Relaxed crystal structures

Hg3Cd3Sb2Br6 (P-3m1), relaxed in r2SCAN+rVV10:
{"group": "P-3m1", "cell": {"a": 8.063, "c": 7.908}, "sites": [["Hg", "3e", 0.5, 0, 0], ["Cd", "1b", 0, 0, 0.5], ["Cd", "2d", "1/3", "2/3", 0.4837], ["Sb", "2d", "1/3", "2/3", 0.8337], ["Br", "6i", 0.1673, 0.8327, 0.3085]]}

Cs2CdBr4 (P21/m), relaxed in r2SCAN+rVV10:
{"group": "P2_1/m", "cell": {"a": 7.301, "b": 7.691, "c": 10.401, "beta": 110.94}, "sites": [["Cs", "2e", 0.823, 0.25, 0.5966], ["Cs", "2e", 0.6901, 0.25, 0.0307], ["Cd", "2e", 0.3148, 0.25, 0.2274], ["Br", "2e", 0.0739, 0.25, 0.357], ["Br", "2e", 0.1444, 0.25, 0.9572], ["Br", "4f", 0.5485, 0.9848, 0.2902]]}

Cd3Ge4Te7 (R3), relaxed in r2SCAN+rVV10:
{"group": "R3", "cell": {"a": 11.178, "c": 10.602}, "sites": [["Ge", "3a", 0, 0, 0.024], ["Ge", "9b", 0.5735, 0.8584, 0.0182], ["Cd", "9b", 0.4244, 0.1419, 0.0179], ["Te", "3a", 0, 0, 0.4976], ["Te", "9b", 0.4311, 0.1515, 0.496], ["Te", "9b", 0.5823, 0.86, 0.499]]}

Hg2CdTe2I2 (I212121), relaxed in r2SCAN+rVV10:
{"group": "I2_12_12_1", "cell": {"a": 10.918, "b": 9.489, "c": 9.652}, "sites": [["Cd", "4a", 0.3181, 0, 0.25], ["Hg", "4b", 0.25, 0.3072, 0], ["Hg", "4c", 0, 0.25, 0.2875], ["Te", "8d", 0.244, 0.2837, 0.2772], ["I", "8d", 1.0213, 0.0151, 0.9868]]}
